Relaxed structures from a DFT study of Cu(hfac)2 adsorbed on Al-terminated θ-CuAl2(001) precovered with 1.1 hfac per nm²

They can include metastable forms and reference structures, such as a clean host or a free molecule. Learned potentials proposed many of the starting structures, and made any amorphous part.

A slab (Al80C10Cu30F12H2O4), relaxed in rev-vdW-DF2 with the first 60 atoms held:
138
Lattice="13.5152 0 0 0 13.5152 0 0 0 25" pbc="T T F"
Al 2.275 0.068 6
Al 5.474 0.428 6
Al 13.447 2.275 6
Al 3.131 2.635 6
Al 7.681 2.771 6
Al 10.88 3.131 6
Al 5.338 4.978 6
Al 8.537 5.338 6
Al 13.087 5.474 6
Al 2.771 5.834 6
Al 10.744 7.681 6
Al 0.428 8.041 6
Al 4.978 8.177 6
Al 8.177 8.537 6
Al 2.635 10.384 6
Al 5.834 10.744 6
Al 10.384 10.88 6
Al 0.068 11.24 6
Al 8.041 13.087 6
Al 11.24 13.447 6
Cu 0 0 7.218
Cu 9.461 1.352 7.218
Cu 5.406 2.703 7.218
Cu 1.352 4.055 7.218
Cu 10.812 5.406 7.218
Cu 6.758 6.758 7.218
Cu 2.703 8.109 7.218
Cu 12.164 9.461 7.218
Cu 8.109 10.812 7.218
Cu 4.055 12.164 7.218
Al 3.987 0.924 8.435
Al 7.186 1.284 8.435
Al 11.736 1.419 8.435
Al 1.419 1.779 8.435
Al 9.393 3.627 8.435
Al 12.591 3.987 8.435
Al 3.627 4.122 8.435
Al 6.826 4.482 8.435
Al 1.284 6.33 8.435
Al 4.482 6.69 8.435
Al 9.033 6.826 8.435
Al 12.232 7.186 8.435
Al 6.69 9.033 8.435
Al 9.889 9.393 8.435
Al 0.924 9.529 8.435
Al 4.122 9.889 8.435
Al 12.096 11.736 8.435
Al 1.779 12.096 8.435
Al 6.33 12.232 8.435
Al 9.529 12.591 8.435
Cu 0 0 9.653
Cu 9.461 1.352 9.653
Cu 5.406 2.703 9.653
Cu 1.352 4.055 9.653
Cu 10.812 5.406 9.653
Cu 6.758 6.758 9.653
Cu 2.703 8.109 9.653
Cu 12.164 9.461 9.653
Cu 8.109 10.812 9.653
Cu 4.055 12.164 9.653
Al 10.68 7.7 10.746
Al 2.277 0.114 10.813
Al 5.427 0.436 10.849
Al 7.693 2.781 10.826
Al 10.938 3.101 10.773
Al 5.288 5.012 10.787
Al 8.527 5.319 10.809
Al 13.122 5.515 10.848
Al 8.13 8.538 10.841
Al 5.816 10.701 10.789
Al 10.415 10.931 10.808
Al 0.086 11.224 10.756
Al 7.985 13.096 10.796
Al 13.484 2.25 10.893
Al 3.124 2.676 10.853
Al 2.718 5.85 10.868
Al 4.941 8.153 10.905
Al 2.62 10.353 10.861
Al 11.27 13.468 10.894
Al 0.439 8.101 10.963
Cu 2.665 8.09 12.028
Cu 9.474 1.305 12.124
Cu 5.398 2.732 12.147
Cu 10.838 5.403 12.112
Cu 12.144 9.473 12.117
Cu 4.022 12.156 12.142
Cu -0.001 13.496 12.096
Cu 1.342 4.039 12.209
Cu 6.693 6.756 12.176
Cu 8.134 10.816 12.153
Al 12.493 3.799 13.033
Al 9.86 9.254 13.047
Al 1.715 11.961 13.016
Al 9.648 12.524 13.021
Al 3.799 1.014 13.056
Al 7.134 1.192 13.058
Al 9.449 3.581 13.106
Al 3.779 4.386 13.063
Al 6.941 4.456 13.074
Al 9.014 6.776 13.12
Al 12.142 7.228 13.057
Al 6.579 9.093 13.079
Al 6.301 12.215 13.113
Al 4.093 9.929 13.276
Al 12.516 11.545 13.291
Al 11.691 1.313 13.406
Al 1.272 1.756 13.395
Al 1.588 6.173 13.463
Al 4.424 7.008 13.524
Al 1.312 9.415 13.774
O 13.471 6.844 14.233
O 11.059 12.232 14.266
O 3.038 9.37 14.71
O 0.57 1.495 15.049
C 0.765 7.866 15.003
C 11.487 13.494 15.002
C 3.376 8 15.118
C 2.103 7.155 15.205
F 9.122 0.133 15.402
C 0.345 0.405 15.762
F 2.55 13.034 15.834
C 12.731 13.169 15.759
F 12.193 8.559 15.926
C 10.366 0.234 16.001
H 2.116 6.484 16.079
C 13.477 8.173 16.244
F 5.24 8.876 16.322
C 4.124 8.096 16.429
F 10.458 1.48 16.514
H 12.684 12.324 16.453
C 1.527 13.498 16.633
F 4.539 6.856 16.82
F 0.523 9.199 16.928
F 10.329 12.881 17.039
F 13.351 7.129 17.101
F 2.021 1.026 17.328
F 3.393 8.609 17.45
F 1.231 12.513 17.498

A slab (Al80C10Cu30F12H2O4), relaxed in rev-vdW-DF2 with the first 60 atoms held:
138
Lattice="13.5152 0 0 0 13.5152 0 0 0 25" pbc="T T F"
Al 2.275 0.068 6
Al 5.474 0.428 6
Al 13.447 2.275 6
Al 3.131 2.635 6
Al 7.681 2.771 6
Al 10.88 3.131 6
Al 5.338 4.978 6
Al 8.537 5.338 6
Al 13.087 5.474 6
Al 2.771 5.834 6
Al 10.744 7.681 6
Al 0.428 8.041 6
Al 4.978 8.177 6
Al 8.177 8.537 6
Al 2.635 10.384 6
Al 5.834 10.744 6
Al 10.384 10.88 6
Al 0.068 11.24 6
Al 8.041 13.087 6
Al 11.24 13.447 6
Cu 0 0 7.218
Cu 9.461 1.352 7.218
Cu 5.406 2.703 7.218
Cu 1.352 4.055 7.218
Cu 10.812 5.406 7.218
Cu 6.758 6.758 7.218
Cu 2.703 8.109 7.218
Cu 12.164 9.461 7.218
Cu 8.109 10.812 7.218
Cu 4.055 12.164 7.218
Al 3.987 0.924 8.435
Al 7.186 1.284 8.435
Al 11.736 1.419 8.435
Al 1.419 1.779 8.435
Al 9.393 3.627 8.435
Al 12.591 3.987 8.435
Al 3.627 4.122 8.435
Al 6.826 4.482 8.435
Al 1.284 6.33 8.435
Al 4.482 6.69 8.435
Al 9.033 6.826 8.435
Al 12.232 7.186 8.435
Al 6.69 9.033 8.435
Al 9.889 9.393 8.435
Al 0.924 9.529 8.435
Al 4.122 9.889 8.435
Al 12.096 11.736 8.435
Al 1.779 12.096 8.435
Al 6.33 12.232 8.435
Al 9.529 12.591 8.435
Cu 0 0 9.653
Cu 9.461 1.352 9.653
Cu 5.406 2.703 9.653
Cu 1.352 4.055 9.653
Cu 10.812 5.406 9.653
Cu 6.758 6.758 9.653
Cu 2.703 8.109 9.653
Cu 12.164 9.461 9.653
Cu 8.109 10.812 9.653
Cu 4.055 12.164 9.653
Al 2.794 5.81 10.749
Al 0.119 11.217 10.724
Al 2.267 0.084 10.828
Al 3.111 2.617 10.792
Al 7.696 2.779 10.824
Al 10.921 3.107 10.767
Al 5.33 4.967 10.828
Al 8.533 5.319 10.807
Al 13.116 5.5 10.848
Al 10.689 7.697 10.767
Al 4.971 8.22 10.822
Al 8.14 8.542 10.837
Al 5.818 10.743 10.799
Al 10.424 10.932 10.817
Al 7.981 13.1 10.78
Al 5.427 0.42 10.85
Al 13.454 2.244 10.879
Al 0.443 8.058 10.901
Al 2.646 10.354 10.884
Al 11.261 13.466 10.892
Cu 9.467 1.312 12.119
Cu 5.408 2.706 12.138
Cu 10.83 5.414 12.123
Cu 6.725 6.765 12.136
Cu 2.696 8.112 12.101
Cu 12.157 9.439 12.12
Cu 8.122 10.822 12.139
Cu 13.505 13.512 12.084
Cu 1.292 4.001 12.169
Cu 4.01 12.137 12.169
Al 7.139 1.175 13.048
Al 12.461 3.792 13.031
Al 4.43 6.582 13.039
Al 12.247 7.16 13.044
Al 6.497 9.119 13.044
Al 9.835 9.267 13.025
Al 1.688 11.958 13.021
Al 9.594 12.543 13.03
Al 3.8 1.002 13.051
Al 9.442 3.586 13.104
Al 3.586 4.077 13.119
Al 6.946 4.457 13.077
Al 1.517 6.228 13.145
Al 9.009 6.797 13.117
Al 6.294 12.206 13.127
Al 12.42 11.607 13.185
Al 11.675 1.316 13.399
Al 1.268 1.753 13.382
Al 0.878 9.453 13.398
Al 3.978 9.906 13.392
O 0.16 6.872 14.277
O 11.019 12.246 14.264
O 0.559 1.502 15.035
C 0.63 8.13 14.994
O 3.202 9.657 15.021
C 11.467 13.504 14.997
F 9.107 0.175 15.417
F 11.79 8.376 15.426
C 0.327 0.413 15.751
C 1.872 7.808 15.755
C 2.99 8.574 15.753
F 2.546 13.077 15.85
C 12.712 13.179 15.752
F 5.213 7.73 15.884
C 10.357 0.254 16.005
C 13.044 8.43 16.002
H 12.669 12.331 16.441
F 10.471 1.495 16.527
H 1.83 6.969 16.455
F 13.192 9.675 16.511
C 4.165 8.197 16.649
C 1.502 13.513 16.632
F 12.99 7.568 17.047
F 10.315 12.893 17.038
F 4.629 9.264 17.328
F 1.967 1.04 17.352
F 3.873 7.226 17.536
F 1.209 12.512 17.484

A slab (Al80C10Cu30F12H2O4), relaxed in rev-vdW-DF2 with the first 60 atoms held:
138
Lattice="13.5152 0 0 0 13.5152 0 0 0 25" pbc="T T F"
Al 2.275 0.068 6
Al 5.474 0.428 6
Al 13.447 2.275 6
Al 3.131 2.635 6
Al 7.681 2.771 6
Al 10.88 3.131 6
Al 5.338 4.978 6
Al 8.537 5.338 6
Al 13.087 5.474 6
Al 2.771 5.834 6
Al 10.744 7.681 6
Al 0.428 8.041 6
Al 4.978 8.177 6
Al 8.177 8.537 6
Al 2.635 10.384 6
Al 5.834 10.744 6
Al 10.384 10.88 6
Al 0.068 11.24 6
Al 8.041 13.087 6
Al 11.24 13.447 6
Cu 0 0 7.218
Cu 9.461 1.352 7.218
Cu 5.406 2.703 7.218
Cu 1.352 4.055 7.218
Cu 10.812 5.406 7.218
Cu 6.758 6.758 7.218
Cu 2.703 8.109 7.218
Cu 12.164 9.461 7.218
Cu 8.109 10.812 7.218
Cu 4.055 12.164 7.218
Al 3.987 0.924 8.435
Al 7.186 1.284 8.435
Al 11.736 1.419 8.435
Al 1.419 1.779 8.435
Al 9.393 3.627 8.435
Al 12.591 3.987 8.435
Al 3.627 4.122 8.435
Al 6.826 4.482 8.435
Al 1.284 6.33 8.435
Al 4.482 6.69 8.435
Al 9.033 6.826 8.435
Al 12.232 7.186 8.435
Al 6.69 9.033 8.435
Al 9.889 9.393 8.435
Al 0.924 9.529 8.435
Al 4.122 9.889 8.435
Al 12.096 11.736 8.435
Al 1.779 12.096 8.435
Al 6.33 12.232 8.435
Al 9.529 12.591 8.435
Cu 0 0 9.653
Cu 9.461 1.352 9.653
Cu 5.406 2.703 9.653
Cu 1.352 4.055 9.653
Cu 10.812 5.406 9.653
Cu 6.758 6.758 9.653
Cu 2.703 8.109 9.653
Cu 12.164 9.461 9.653
Cu 8.109 10.812 9.653
Cu 4.055 12.164 9.653
Al 2.794 5.809 10.749
Al 0.119 11.216 10.725
Al 2.267 0.084 10.829
Al 3.111 2.617 10.792
Al 7.696 2.779 10.824
Al 10.921 3.106 10.767
Al 5.329 4.966 10.827
Al 8.533 5.319 10.806
Al 13.115 5.499 10.848
Al 10.688 7.697 10.766
Al 4.971 8.22 10.823
Al 8.14 8.542 10.836
Al 5.818 10.742 10.799
Al 10.424 10.931 10.817
Al 7.98 13.1 10.778
Al 5.426 0.42 10.85
Al 13.454 2.244 10.879
Al 0.443 8.058 10.902
Al 2.646 10.353 10.884
Al 11.26 13.466 10.893
Cu 9.466 1.312 12.118
Cu 5.407 2.706 12.137
Cu 10.829 5.414 12.122
Cu 6.724 6.764 12.136
Cu 2.696 8.111 12.101
Cu 12.157 9.439 12.12
Cu 8.121 10.821 12.138
Cu 13.504 13.512 12.085
Cu 1.291 4.001 12.17
Cu 4.01 12.137 12.169
Al 3.797 1.003 13.05
Al 7.138 1.174 13.047
Al 12.46 3.792 13.031
Al 4.429 6.578 13.038
Al 12.244 7.16 13.043
Al 6.498 9.119 13.044
Al 9.835 9.265 13.023
Al 1.687 11.956 13.02
Al 9.592 12.543 13.027
Al 9.442 3.586 13.104
Al 3.585 4.076 13.12
Al 6.945 4.456 13.075
Al 1.513 6.23 13.144
Al 9.008 6.796 13.116
Al 6.293 12.205 13.127
Al 12.417 11.608 13.185
Al 11.671 1.316 13.4
Al 1.264 1.754 13.385
Al 0.878 9.452 13.399
Al 3.98 9.906 13.392
O 0.155 6.872 14.279
O 11.014 12.246 14.263
O 0.554 1.501 15.037
C 0.629 8.13 14.995
O 3.204 9.649 15.02
C 11.459 13.505 14.997
F 9.098 0.177 15.416
F 11.792 8.395 15.435
C 2.993 8.563 15.747
C 0.32 0.411 15.751
F 5.208 7.693 15.848
C 1.871 7.802 15.752
F 2.535 13.062 15.83
C 12.704 13.181 15.753
C 10.348 0.255 16.004
C 13.047 8.438 16.005
H 1.83 6.96 16.447
H 12.659 12.332 16.439
F 10.462 1.495 16.528
F 13.209 9.682 16.515
C 4.175 8.171 16.628
C 1.499 13.503 16.623
F 10.306 12.894 17.037
F 12.989 7.577 17.051
F 1.977 1.026 17.341
F 4.662 9.231 17.301
F 3.885 7.202 17.518
F 1.208 12.501 17.474

A slab (Al80C10Cu30F12H2O4), relaxed in rev-vdW-DF2 with the first 60 atoms held:
138
Lattice="13.5152 0 0 0 13.5152 0 0 0 25" pbc="T T F"
Al 2.275 0.068 6
Al 5.474 0.428 6
Al 13.447 2.275 6
Al 3.131 2.635 6
Al 7.681 2.771 6
Al 10.88 3.131 6
Al 5.338 4.978 6
Al 8.537 5.338 6
Al 13.087 5.474 6
Al 2.771 5.834 6
Al 10.744 7.681 6
Al 0.428 8.041 6
Al 4.978 8.177 6
Al 8.177 8.537 6
Al 2.635 10.384 6
Al 5.834 10.744 6
Al 10.384 10.88 6
Al 0.068 11.24 6
Al 8.041 13.087 6
Al 11.24 13.447 6
Cu 0 0 7.218
Cu 9.461 1.352 7.218
Cu 5.406 2.703 7.218
Cu 1.352 4.055 7.218
Cu 10.812 5.406 7.218
Cu 6.758 6.758 7.218
Cu 2.703 8.109 7.218
Cu 12.164 9.461 7.218
Cu 8.109 10.812 7.218
Cu 4.055 12.164 7.218
Al 3.987 0.924 8.435
Al 7.186 1.284 8.435
Al 11.736 1.419 8.435
Al 1.419 1.779 8.435
Al 9.393 3.627 8.435
Al 12.591 3.987 8.435
Al 3.627 4.122 8.435
Al 6.826 4.482 8.435
Al 1.284 6.33 8.435
Al 4.482 6.69 8.435
Al 9.033 6.826 8.435
Al 12.232 7.186 8.435
Al 6.69 9.033 8.435
Al 9.889 9.393 8.435
Al 0.924 9.529 8.435
Al 4.122 9.889 8.435
Al 12.096 11.736 8.435
Al 1.779 12.096 8.435
Al 6.33 12.232 8.435
Al 9.529 12.591 8.435
Cu 0 0 9.653
Cu 9.461 1.352 9.653
Cu 5.406 2.703 9.653
Cu 1.352 4.055 9.653
Cu 10.812 5.406 9.653
Cu 6.758 6.758 9.653
Cu 2.703 8.109 9.653
Cu 12.164 9.461 9.653
Cu 8.109 10.812 9.653
Cu 4.055 12.164 9.653
Al 2.794 5.809 10.749
Al 0.119 11.217 10.725
Al 2.268 0.085 10.828
Al 3.112 2.618 10.792
Al 7.696 2.779 10.824
Al 10.921 3.107 10.767
Al 5.33 4.966 10.828
Al 8.533 5.319 10.807
Al 13.116 5.5 10.848
Al 10.689 7.697 10.767
Al 4.971 8.22 10.823
Al 8.14 8.542 10.837
Al 5.818 10.743 10.799
Al 10.425 10.932 10.817
Al 7.981 13.1 10.78
Al 5.427 0.42 10.85
Al 13.454 2.244 10.879
Al 0.443 8.058 10.902
Al 2.646 10.354 10.884
Al 11.261 13.466 10.892
Cu 9.467 1.312 12.119
Cu 5.408 2.706 12.137
Cu 10.83 5.415 12.122
Cu 6.725 6.765 12.136
Cu 2.697 8.112 12.101
Cu 12.158 9.44 12.12
Cu 8.122 10.822 12.138
Cu 13.505 13.513 12.084
Cu 1.292 4.002 12.169
Cu 4.01 12.138 12.169
Al 7.139 1.174 13.048
Al 12.461 3.792 13.031
Al 4.429 6.579 13.038
Al 12.247 7.161 13.044
Al 6.498 9.12 13.043
Al 9.835 9.266 13.024
Al 1.688 11.958 13.02
Al 9.595 12.543 13.029
Al 3.799 1.003 13.051
Al 9.443 3.587 13.104
Al 3.585 4.076 13.12
Al 6.946 4.456 13.076
Al 1.516 6.229 13.145
Al 9.009 6.797 13.117
Al 6.294 12.205 13.127
Al 12.421 11.608 13.186
Al 11.675 1.316 13.399
Al 1.267 1.755 13.383
Al 0.879 9.453 13.398
Al 3.978 9.907 13.392
O 0.16 6.873 14.278
O 11.019 12.247 14.265
O 0.558 1.504 15.036
C 0.631 8.132 14.994
O 3.203 9.658 15.02
C 11.467 13.506 14.997
F 9.107 0.181 15.42
F 11.793 8.387 15.432
C 0.327 0.414 15.75
C 1.874 7.808 15.753
C 2.993 8.573 15.751
F 2.542 13.064 15.837
C 12.712 13.181 15.751
F 5.211 7.717 15.868
C 10.358 0.258 16.005
C 13.048 8.435 16.004
H 12.669 12.331 16.438
F 10.475 1.498 16.527
H 1.832 6.967 16.451
F 13.203 9.679 16.515
C 4.172 8.191 16.639
C 1.505 13.51 16.626
F 12.993 7.572 17.049
F 10.316 12.897 17.039
F 1.983 1.037 17.338
F 4.647 9.256 17.313
F 3.881 7.223 17.53
F 1.212 12.514 17.482

A slab (Al80C20Cu31F24H4O8), relaxed in rev-vdW-DF2 with the first 60 atoms held:
167
Lattice="13.5152 0 0 0 13.5152 0 0 0 25" pbc="T T F"
Al 2.275 0.068 6
Al 5.474 0.428 6
Al 13.447 2.275 6
Al 3.131 2.635 6
Al 7.681 2.771 6
Al 10.88 3.131 6
Al 5.338 4.978 6
Al 8.537 5.338 6
Al 13.087 5.474 6
Al 2.771 5.834 6
Al 10.744 7.681 6
Al 0.428 8.041 6
Al 4.978 8.177 6
Al 8.177 8.537 6
Al 2.635 10.384 6
Al 5.834 10.744 6
Al 10.384 10.88 6
Al 0.068 11.24 6
Al 8.041 13.087 6
Al 11.24 13.447 6
Cu 0 0 7.218
Cu 9.461 1.352 7.218
Cu 5.406 2.703 7.218
Cu 1.352 4.055 7.218
Cu 10.812 5.406 7.218
Cu 6.758 6.758 7.218
Cu 2.703 8.109 7.218
Cu 12.164 9.461 7.218
Cu 8.109 10.812 7.218
Cu 4.055 12.164 7.218
Al 3.987 0.924 8.435
Al 7.186 1.284 8.435
Al 11.736 1.419 8.435
Al 1.419 1.779 8.435
Al 9.393 3.627 8.435
Al 12.591 3.987 8.435
Al 3.627 4.122 8.435
Al 6.826 4.482 8.435
Al 1.284 6.33 8.435
Al 4.482 6.69 8.435
Al 9.033 6.826 8.435
Al 12.232 7.186 8.435
Al 6.69 9.033 8.435
Al 9.889 9.393 8.435
Al 0.924 9.529 8.435
Al 4.122 9.889 8.435
Al 12.096 11.736 8.435
Al 1.779 12.096 8.435
Al 6.33 12.232 8.435
Al 9.529 12.591 8.435
Cu 0 0 9.653
Cu 9.461 1.352 9.653
Cu 5.406 2.703 9.653
Cu 1.352 4.055 9.653
Cu 10.812 5.406 9.653
Cu 6.758 6.758 9.653
Cu 2.703 8.109 9.653
Cu 12.164 9.461 9.653
Cu 8.109 10.812 9.653
Cu 4.055 12.164 9.653
Al 7.717 2.84 10.709
Al 10.42 10.978 10.736
Al 2.281 0.063 10.813
Al 3.121 2.601 10.82
Al 10.952 3.098 10.786
Al 5.33 5.009 10.832
Al 8.573 5.375 10.848
Al 2.77 5.821 10.795
Al 10.661 7.708 10.775
Al 0.425 7.984 10.847
Al 5.009 8.195 10.759
Al 2.603 10.408 10.777
Al 5.843 10.743 10.845
Al 7.92 13.114 10.769
Al 5.396 0.443 10.925
Al 13.483 2.251 10.865
Al 13.114 5.41 10.939
Al 8.108 8.548 10.924
Al 0.052 11.259 10.864
Al 11.286 13.497 10.887
Cu 9.442 1.286 12.069
Cu 5.387 2.7 12.106
Cu 10.834 5.41 12.102
Cu 2.716 8.078 12.074
Cu 8.085 10.792 12.129
Cu 4.104 12.155 12.136
Cu 1.383 4.047 12.168
Cu 6.85 6.742 12.193
Cu 12.195 9.489 12.157
Cu 13.505 13.493 12.152
Al 9.906 9.34 12.927
Al 9.594 12.517 12.923
Al 7.21 1.359 13.008
Al 7.013 4.365 12.966
Al 12.305 7.185 13.001
Al 4.254 9.772 12.99
Al 1.582 1.683 13.1
Al 9.534 3.476 13.128
Al 3.728 4.212 13.062
Al 1.064 9.557 13.066
Al 1.85 12.068 13.1
Al 4.603 6.854 13.177
Al 12.719 3.687 13.279
Al 6.316 11.95 13.332
Al 4.059 0.898 13.435
Al 11.641 1.299 13.359
Al 1.873 6.184 13.403
Al 9.02 6.49 13.461
Al 12.431 11.574 13.463
Al 6.783 8.936 13.583
O 6.567 0.076 14.196
O 10.89 12.346 14.247
O 9.34 8.195 14.266
Cu 11.041 5.118 14.503
O 12.857 6.746 14.627
O 5.99 11.049 14.869
C 11.213 0.073 15.012
C 5.405 0.482 15.019
O 13.318 11.433 15.016
O 12.66 3.916 15.119
O 9.086 5.709 15.126
C 0.679 6.554 15.091
C 8.185 8.583 15.143
F 0.98 8.962 15.136
F 8.834 0.211 15.224
F 6.77 2.433 15.204
F 9.034 10.836 15.278
C 5.208 11.612 15.816
C 10.013 0.426 15.885
C 5.871 1.636 15.901
C 1.073 7.767 15.908
F 3.411 10.108 15.922
C 13.221 12.398 15.945
C 4.914 12.921 15.906
C 12.339 13.408 15.949
C 0.155 4.245 15.967
C 0.864 5.383 15.977
C 8.722 9.73 16.014
C 8.384 6.268 16.144
C 7.871 7.508 16.123
F 10.047 1.734 16.24
F 1.002 2.05 16.213
F 4.84 2.425 16.275
F 2.345 7.7 16.334
F 2.006 12.622 16.375
F 9.873 9.38 16.646
H 1.675 5.451 16.703
C 4.477 10.595 16.654
H 4.236 13.244 16.697
H 12.397 0.626 16.751
C 0.506 3.126 16.914
F 6.522 1.264 17.02
F 7.261 4.35 16.988
H 7.251 7.818 16.964
F 0.282 8.006 16.96
F 5.233 9.511 16.951
F 7.844 10.118 16.953
C 0.8 12.315 16.974
F 9.918 13.22 17.025
C 8.158 5.326 17.302
F 0.926 11.071 17.481
F 12.934 2.682 17.59
F 9.315 4.702 17.638
F 1.445 3.464 17.818
F 3.988 11.09 17.799
F 0.644 13.173 17.999
F 7.688 5.959 18.397

A slab (Al80C20Cu31F24H4O8), relaxed in rev-vdW-DF2 with the first 60 atoms held:
167
Lattice="13.5152 0 0 0 13.5152 0 0 0 25" pbc="T T F"
Al 2.275 0.068 6
Al 5.474 0.428 6
Al 13.447 2.275 6
Al 3.131 2.635 6
Al 7.681 2.771 6
Al 10.88 3.131 6
Al 5.338 4.978 6
Al 8.537 5.338 6
Al 13.087 5.474 6
Al 2.771 5.834 6
Al 10.744 7.681 6
Al 0.428 8.041 6
Al 4.978 8.177 6
Al 8.177 8.537 6
Al 2.635 10.384 6
Al 5.834 10.744 6
Al 10.384 10.88 6
Al 0.068 11.24 6
Al 8.041 13.087 6
Al 11.24 13.447 6
Cu 0 0 7.218
Cu 9.461 1.352 7.218
Cu 5.406 2.703 7.218
Cu 1.352 4.055 7.218
Cu 10.812 5.406 7.218
Cu 6.758 6.758 7.218
Cu 2.703 8.109 7.218
Cu 12.164 9.461 7.218
Cu 8.109 10.812 7.218
Cu 4.055 12.164 7.218
Al 3.987 0.924 8.435
Al 7.186 1.284 8.435
Al 11.736 1.419 8.435
Al 1.419 1.779 8.435
Al 9.393 3.627 8.435
Al 12.591 3.987 8.435
Al 3.627 4.122 8.435
Al 6.826 4.482 8.435
Al 1.284 6.33 8.435
Al 4.482 6.69 8.435
Al 9.033 6.826 8.435
Al 12.232 7.186 8.435
Al 6.69 9.033 8.435
Al 9.889 9.393 8.435
Al 0.924 9.529 8.435
Al 4.122 9.889 8.435
Al 12.096 11.736 8.435
Al 1.779 12.096 8.435
Al 6.33 12.232 8.435
Al 9.529 12.591 8.435
Cu 0 0 9.653
Cu 9.461 1.352 9.653
Cu 5.406 2.703 9.653
Cu 1.352 4.055 9.653
Cu 10.812 5.406 9.653
Cu 6.758 6.758 9.653
Cu 2.703 8.109 9.653
Cu 12.164 9.461 9.653
Cu 8.109 10.812 9.653
Cu 4.055 12.164 9.653
Al 7.716 2.845 10.692
Al 10.425 10.98 10.735
Al 2.284 0.06 10.809
Al 3.111 2.597 10.811
Al 10.945 3.103 10.794
Al 5.322 4.994 10.826
Al 2.767 5.816 10.788
Al 10.655 7.714 10.779
Al 0.419 7.981 10.849
Al 5.016 8.182 10.766
Al 2.61 10.406 10.777
Al 5.85 10.723 10.83
Al 7.928 13.126 10.783
Al 5.4 0.443 10.927
Al 13.471 2.253 10.861
Al 8.565 5.381 10.859
Al 13.104 5.413 10.945
Al 0.057 11.26 10.861
Al 11.287 13.503 10.881
Al 8.087 8.554 10.954
Cu 9.443 1.296 12.07
Cu 5.354 2.692 12.104
Cu 10.826 5.418 12.109
Cu 2.716 8.065 12.068
Cu 8.121 10.806 12.123
Cu 4.127 12.134 12.136
Cu 13.506 13.491 12.139
Cu 1.362 4.039 12.158
Cu 6.825 6.738 12.196
Cu 12.192 9.5 12.163
Al 9.9 9.343 12.944
Al 9.623 12.531 12.923
Al 7.221 1.473 13.042
Al 6.981 4.364 12.98
Al 12.299 7.194 13.02
Al 1.078 9.566 13.043
Al 4.279 9.728 12.958
Al 1.552 1.685 13.098
Al 9.508 3.481 13.131
Al 3.675 4.16 13.068
Al 4.575 6.747 13.124
Al 1.861 12.075 13.093
Al 6.389 12.116 13.219
Al 11.651 1.321 13.349
Al 12.714 3.712 13.292
Al 4.013 0.847 13.412
Al 1.849 6.176 13.382
Al 8.993 6.495 13.456
Al 12.475 11.583 13.476
Al 6.78 9.35 13.903
O 6.562 0.188 14.223
O 10.932 12.364 14.234
O 9.333 8.178 14.266
Cu 11.023 5.117 14.507
O 12.885 6.829 14.651
O 6.387 11.095 14.805
C 11.227 0.095 15.002
C 5.332 0.411 15.013
O 13.366 11.488 15.034
O 12.675 3.985 15.124
O 9.102 5.704 15.118
C 0.711 6.61 15.085
F 1.032 9.021 15.11
F 8.845 0.118 15.207
C 8.259 8.59 15.214
F 6.151 2.629 15.379
F 9.411 10.685 15.373
C 5.452 11.489 15.731
C 4.964 12.738 15.815
C 10.01 0.414 15.865
C 1.168 7.825 15.871
C 12.351 13.456 15.944
C 5.6 1.541 16.001
C 0.165 4.313 15.978
C 0.884 5.446 15.985
C 13.249 12.459 15.953
C 8.927 9.642 16.111
F 9.974 1.732 16.184
F 1.002 2.116 16.233
C 8.421 6.249 16.157
C 7.915 7.491 16.164
F 2.472 7.761 16.208
F 5.367 9.18 16.306
F 2.026 12.712 16.429
F 4.444 1.945 16.577
H 4.219 12.925 16.589
H 12.391 0.681 16.741
H 1.694 5.511 16.714
C 4.981 10.434 16.713
F 9.993 9.152 16.788
F 3.637 10.412 16.83
C 0.502 3.193 16.929
F 6.459 1.208 16.992
F 7.69 4.136 16.959
H 7.322 7.794 17.027
F 0.457 8.07 16.978
F 8.066 10.151 17.013
C 0.811 12.395 17.002
F 9.946 13.239 17.026
C 8.286 5.3 17.322
F 0.942 11.153 17.516
F 12.92 2.752 17.592
F 1.431 3.529 17.844
F 9.519 4.975 17.796
F 5.483 10.613 17.954
F 0.624 13.253 18.021
F 7.574 5.826 18.34
